Relaxed structures from a DFT study of the step H* + H* → H2(g) (at two bonded surface atoms (Ge-H and Ge-H)) on H-covered Si(110)

They can include metastable forms, forms that only their symmetry keeps from distorting, and reference structures, such as a clean host or a free molecule. Many lattices were held, and may come from another functional. Learned potentials proposed many of the starting structures, and made any amorphous part.

A slab (2 Ge, 24 H and 58 Si atoms), relaxed in r2SCAN+rVV10 with the first 24 atoms held:
84
Lattice="11.5311 0 0 0 10.8716 0 0 0 20" pbc="T T F"
H 0 0.499 4.75
H 3.844 0.499 4.75
H 7.687 0.499 4.75
H 1.922 3.578 4.75
H 5.766 3.578 4.75
H 9.609 3.578 4.75
H 0 5.934 4.75
H 3.844 5.934 4.75
H 7.687 5.934 4.75
H 1.922 9.014 4.75
H 5.766 9.014 4.75
H 9.609 9.014 4.75
Si 0 1.359 5.967
Si 3.844 1.359 5.967
Si 7.687 1.359 5.967
Si 1.922 2.718 5.967
Si 5.766 2.718 5.967
Si 9.609 2.718 5.967
Si 0 6.795 5.967
Si 3.844 6.795 5.967
Si 7.687 6.795 5.967
Si 1.922 8.154 5.967
Si 5.766 8.154 5.967
Si 9.609 8.154 5.967
Si 0 0 7.878
Si 3.844 0.001 7.88
Si 7.687 0 7.88
Si 1.923 4.076 7.88
Si 5.765 4.076 7.881
Si 9.609 4.076 7.878
Si 0 5.431 7.876
Si 3.844 5.434 7.879
Si 7.687 5.434 7.878
Si 1.922 9.515 7.877
Si 5.765 9.515 7.879
Si 9.61 9.516 7.876
Si 0 1.36 9.795
Si 3.843 1.358 9.801
Si 7.687 1.36 9.799
Si 1.922 2.717 9.799
Si 5.765 2.718 9.801
Si 9.609 2.717 9.796
Si 3.842 6.796 9.794
Si 7.69 6.799 9.79
Si 11.529 6.793 9.79
Si 1.918 8.15 9.79
Si 5.766 8.152 9.794
Si 9.611 8.155 9.79
Si 0.001 -0.001 11.713
Si 1.919 4.081 11.715
Si 5.768 4.094 11.708
Si 9.607 4.077 11.713
Si 3.841 5.44 11.715
Si 7.691 5.444 11.709
Si 11.528 5.438 11.71
Si 1.917 9.504 11.709
Si 5.767 9.508 11.714
Si 9.612 9.51 11.711
Si 3.84 10.854 11.707
Si 7.69 10.867 11.715
Si 7.723 1.344 13.634
Si 11.524 1.367 13.622
Si 1.885 2.732 13.634
Si 9.614 2.71 13.623
Si 3.842 6.805 13.625
Si 7.69 6.806 13.622
Si 11.529 6.802 13.621
Si 1.919 8.143 13.622
Si 5.766 8.143 13.624
Si 9.611 8.146 13.622
Ge 3.811 1.35 13.66
Ge 5.797 2.726 13.661
H 7.732 0.47 14.845
H 11.527 0.497 14.838
H 1.876 3.606 14.846
H 9.612 3.579 14.839
H 3.841 5.93 14.837
H 7.693 5.929 14.833
H 11.527 5.927 14.833
H 1.915 9.019 14.833
H 5.767 9.018 14.836
H 9.613 9.02 14.834
H 3.804 0.448 14.908
H 5.804 3.628 14.909

A slab (2 Ge, 24 H and 58 Si atoms), relaxed in rev-vdW-DF2 with the first 24 atoms held:
84
Lattice="11.5311 0 0 0 10.8716 0 0 0 20" pbc="T T F"
H 0 0.499 4.75
H 3.844 0.499 4.75
H 7.687 0.499 4.75
H 1.922 3.578 4.75
H 5.766 3.578 4.75
H 9.609 3.578 4.75
H 0 5.934 4.75
H 3.844 5.934 4.75
H 7.687 5.934 4.75
H 1.922 9.014 4.75
H 5.766 9.014 4.75
H 9.609 9.014 4.75
Si 0 1.359 5.967
Si 3.844 1.359 5.967
Si 7.687 1.359 5.967
Si 1.922 2.718 5.967
Si 5.766 2.718 5.967
Si 9.609 2.718 5.967
Si 0 6.795 5.967
Si 3.844 6.795 5.967
Si 7.687 6.795 5.967
Si 1.922 8.154 5.967
Si 5.766 8.154 5.967
Si 9.609 8.154 5.967
Si 0.001 0.003 7.89
Si 3.844 0.004 7.893
Si 7.687 0.003 7.892
Si 1.923 4.073 7.893
Si 5.765 4.073 7.893
Si 9.609 4.073 7.891
Si 0 5.434 7.889
Si 3.844 5.437 7.891
Si 7.687 5.436 7.89
Si 1.922 9.512 7.891
Si 5.765 9.512 7.891
Si 9.61 9.513 7.889
Si 0 1.358 9.82
Si 3.844 1.355 9.827
Si 7.686 1.357 9.823
Si 1.922 2.718 9.824
Si 5.765 2.72 9.826
Si 9.608 2.719 9.82
Si 3.842 6.794 9.818
Si 7.69 6.797 9.813
Si 11.528 6.791 9.814
Si 1.918 8.151 9.814
Si 5.766 8.154 9.817
Si 9.611 8.157 9.814
Si 0.001 0.003 11.748
Si 5.768 4.091 11.744
Si 9.607 4.074 11.748
Si 3.841 5.444 11.749
Si 7.691 5.448 11.743
Si 11.527 5.442 11.746
Si 1.917 9.5 11.745
Si 5.768 9.503 11.749
Si 9.612 9.507 11.746
Si 3.84 10.856 11.745
Si 7.69 10.87 11.75
Si 1.918 4.077 11.751
Ge 3.809 1.342 13.722
Si 7.726 1.337 13.688
Si 11.523 1.362 13.675
Si 1.882 2.738 13.689
Ge 5.799 2.733 13.722
Si 9.614 2.715 13.675
Si 3.842 6.8 13.677
Si 7.69 6.8 13.674
Si 11.528 6.797 13.674
Si 1.918 8.146 13.675
Si 5.766 8.146 13.676
Si 9.611 8.15 13.674
H 7.738 0.444 14.901
H 11.525 0.475 14.893
H 1.87 3.632 14.902
H 9.613 3.602 14.893
H 3.841 5.906 14.891
H 7.694 5.905 14.886
H 11.526 5.903 14.888
H 1.914 9.041 14.888
H 5.768 9.04 14.891
H 9.613 9.043 14.888
H 3.798 0.418 14.973
H 5.81 3.657 14.972

A slab (2 Ge, 24 H and 58 Si atoms), relaxed in PBEsol with the first 24 atoms held:
84
Lattice="11.5311 0 0 0 10.8716 0 0 0 20" pbc="T T F"
H 0 0.499 4.75
H 3.844 0.499 4.75
H 7.687 0.499 4.75
H 1.922 3.578 4.75
H 5.766 3.578 4.75
H 9.609 3.578 4.75
H 0 5.934 4.75
H 3.844 5.934 4.75
H 7.687 5.934 4.75
H 1.922 9.014 4.75
H 5.766 9.014 4.75
H 9.609 9.014 4.75
Si 0 1.359 5.967
Si 3.844 1.359 5.967
Si 7.687 1.359 5.967
Si 1.922 2.718 5.967
Si 5.766 2.718 5.967
Si 9.609 2.718 5.967
Si 0 6.795 5.967
Si 3.844 6.795 5.967
Si 7.687 6.795 5.967
Si 1.922 8.154 5.967
Si 5.766 8.154 5.967
Si 9.609 8.154 5.967
Si 0.001 0 7.877
Si 3.844 0.001 7.881
Si 7.687 0.001 7.88
Si 1.923 4.076 7.88
Si 5.765 4.076 7.881
Si 9.608 4.076 7.878
Si 0 5.431 7.876
Si 3.844 5.434 7.879
Si 7.687 5.434 7.878
Si 1.922 9.514 7.878
Si 5.765 9.514 7.879
Si 9.61 9.516 7.876
Si 0 1.36 9.795
Si 3.844 1.358 9.802
Si 7.687 1.36 9.799
Si 1.922 2.716 9.799
Si 5.765 2.719 9.802
Si 9.609 2.717 9.796
Si 3.843 6.796 9.794
Si 7.69 6.798 9.791
Si 11.529 6.792 9.79
Si 1.918 8.149 9.79
Si 5.766 8.152 9.794
Si 9.612 8.155 9.791
Si 0.001 -0.001 11.711
Si 1.919 4.079 11.716
Si 5.768 4.092 11.711
Si 9.608 4.076 11.714
Si 3.841 5.44 11.715
Si 7.691 5.444 11.71
Si 11.528 5.438 11.71
Si 1.918 9.504 11.708
Si 5.767 9.508 11.715
Si 9.612 9.51 11.711
Si 3.84 10.855 11.709
Si 7.69 10.868 11.715
Si 7.723 1.345 13.635
Si 11.525 1.365 13.622
Si 1.885 2.731 13.635
Si 9.615 2.71 13.623
Si 3.842 6.805 13.624
Si 7.69 6.805 13.622
Si 11.53 6.801 13.621
Si 1.919 8.143 13.622
Si 5.766 8.143 13.624
Si 9.611 8.146 13.622
Ge 3.811 1.348 13.665
Ge 5.796 2.727 13.666
H 11.526 0.487 14.848
H 3.842 5.922 14.847
H 7.692 5.92 14.844
H 11.528 5.918 14.844
H 1.916 9.028 14.843
H 5.767 9.026 14.847
H 9.613 9.029 14.844
H 3.803 0.438 14.918
H 7.733 0.462 14.856
H 1.875 3.613 14.857
H 5.805 3.636 14.919
H 9.614 3.587 14.85
